Relaxed crystal structures

CaAl5 (P6/mmm), relaxed in r2SCAN+rVV10:
{"group": "P6/mmm", "cell": {"a": 5.583, "c": 4.353}, "sites": [["Ca", "1a", 0, 0, 0], ["Al", "2c", "1/3", "2/3", 0], ["Al", "3g", 0.5, 0, 0.5]]}

BaAl5 (P6/mmm), relaxed in r2SCAN+rVV10:
{"group": "P6/mmm", "cell": {"a": 5.892, "c": 4.31}, "sites": [["Ba", "1a", 0, 0, 0], ["Al", "2c", "1/3", "2/3", 0], ["Al", "3g", 0.5, 0, 0.5]]}

BaAl5 (P6/mmm), relaxed in PBEsol:
{"group": "P6/mmm", "cell": {"a": 5.841, "c": 4.329}, "sites": [["Ba", "1a", 0, 0, 0], ["Al", "2c", "1/3", "2/3", 0], ["Al", "3g", 0.5, 0, 0.5]]}

SrGa5 (P6/mmm), relaxed in r2SCAN+rVV10:
{"group": "P6/mmm", "cell": {"a": 5.91, "c": 4.097}, "sites": [["Sr", "1a", 0, 0, 0], ["Ga", "2c", "1/3", "2/3", 0], ["Ga", "3g", 0.5, 0, 0.5]]}

LiAl5 (P6/mmm), relaxed in r2SCAN+rVV10:
{"group": "P6/mmm", "cell": {"a": 5.4, "c": 4.444}, "sites": [["Li", "1a", 0, 0, 0], ["Al", "2c", "1/3", "2/3", 0], ["Al", "3g", 0.5, 0, 0.5]]}

LiGa5 (P6/mmm), relaxed in r2SCAN+rVV10:
{"group": "P6/mmm", "cell": {"a": 5.198, "c": 4.84}, "sites": [["Li", "1a", 0, 0, 0], ["Ga", "2c", "1/3", "2/3", 0], ["Ga", "3g", 0.5, 0, 0.5]]}

CdAl5 (P6/mmm), relaxed in r2SCAN+rVV10:
{"group": "P6/mmm", "cell": {"a": 5.397, "c": 4.484}, "sites": [["Cd", "1a", 0, 0, 0], ["Al", "2c", "1/3", "2/3", 0], ["Al", "3g", 0.5, 0, 0.5]]}

CaGa5 (P6/mmm), relaxed in r2SCAN+rVV10:
{"group": "P6/mmm", "cell": {"a": 5.605, "c": 4.35}, "sites": [["Ca", "1a", 0, 0, 0], ["Ga", "2c", "1/3", "2/3", 0], ["Ga", "3g", 0.5, 0, 0.5]]}

CaGa5 (P6/mmm), relaxed in LDA:
{"group": "P6/mmm", "cell": {"a": 5.509, "c": 4.344}, "sites": [["Ca", "1a", 0, 0, 0], ["Ga", "2c", "1/3", "2/3", 0], ["Ga", "3g", 0.5, 0, 0.5]]}

MgAl5 (P6/mmm), relaxed in r2SCAN+rVV10:
{"group": "P6/mmm", "cell": {"a": 5.321, "c": 4.52}, "sites": [["Mg", "1a", 0, 0, 0], ["Al", "2c", "1/3", "2/3", 0], ["Al", "3g", 0.5, 0, 0.5]]}

SrAl5 (P6/mmm), relaxed in r2SCAN+rVV10:
{"group": "P6/mmm", "cell": {"a": 5.725, "c": 4.341}, "sites": [["Sr", "1a", 0, 0, 0], ["Al", "2c", "1/3", "2/3", 0], ["Al", "3g", 0.5, 0, 0.5]]}

MgGa5 (P6/mmm), relaxed in r2SCAN+rVV10:
{"group": "P6/mmm", "cell": {"a": 5.229, "c": 4.867}, "sites": [["Mg", "1a", 0, 0, 0], ["Ga", "2c", "1/3", "2/3", 0], ["Ga", "3g", 0.5, 0, 0.5]]}
